Crystal record: MoVAl6 (P4/mmm)

This crystal was modelled from NbVAl6 (P4/mmm; itself a constructed crystal) by replacing Nb by Mo.

The geometry is from r2SCAN (our DFT code, 500 eV cutoff) under symmetry constraints. Values from the hybrid HSE06 (our DFT code) and PBEsol (our DFT code) follow a separate relaxation.

Computing times, on virtual CPUs of a shared AMD EPYC server
Method | k-points | One run
r2SCAN (our DFT code) | 10×10×5 | 37 s on 1 CPU
PBEsol (our DFT code) | 10×10×5 | 18 s on 1 CPU
r2SCAN+SOC (our DFT code) | 10×10×5 | 49 s on 1 CPU
r2SCAN-L (VASP) | 10×10×5 | not given
HSE06 (our DFT code) | 8×8×4 | 46 s on 2 CPUs
One run is the wall time to compute the 8-atom cell from scratch, at fixed geometry with those k-points, plus any analysis of its bands, orbitals and charges, which differs between methods.

HSE06 tends to make a metal's bands too wide and its moments too large, so a GGA is often nearer to measurement. The density of states is a broadened average over interpolated bands, and can be 20% or more from the value at the Fermi level itself.

The crystal is tetragonal (P4/mmm). Its primitive cell in JSON:
{"lattice_angstrom": [[3.7636, 0.0, 0.0], [0.0, 3.7636, 0.0], [0.0, 0.0, 8.2798]], "species": ["Al", "Al", "Al", "Al", "Al", "Al", "V", "Mo"], "fractional": [[0.0, 0.0, 0.5], [0.5, 0.5, 0.0], [0.0, 0.5, 0.2543], [0.0, 0.5, 0.7457], [0.5, 0.0, 0.2543], [0.5, 0.0, 0.7457], [0.5, 0.5, 0.5], [0.0, 0.0, 0.0]]}

Property | Method and value
Formation energy (eV/atom) | r2SCAN gives −0.324, HSE06 gives −0.335, PBEsol gives −0.276
Volume per atom (Å³) | r2SCAN gives 14.66, HSE06 gives 14.59, PBEsol gives 14.62
Bulk modulus (GPa) | HSE06 gives 143, PBEsol gives 137
Density of states at E_F (states/eV per atom) | r2SCAN gives 0.45, HSE06 gives 0.32, PBEsol gives 0.54
Shear modulus (GPa) | HSE06 gives 92, PBEsol gives 85
Highest phonon at Γ (cm⁻¹) | HSE06 gives 398, PBEsol gives 389

It has no band gap in r2SCAN, and the states at the Fermi level are mainly Mo d and V d. It has none in HSE06 either.

At 0 K, PBEsol finds an imaginary vibration in a supercell of 256 atoms, which may only come from too few k-points, though PBEsol in the program VASP finds no imaginary vibration at the zone centre.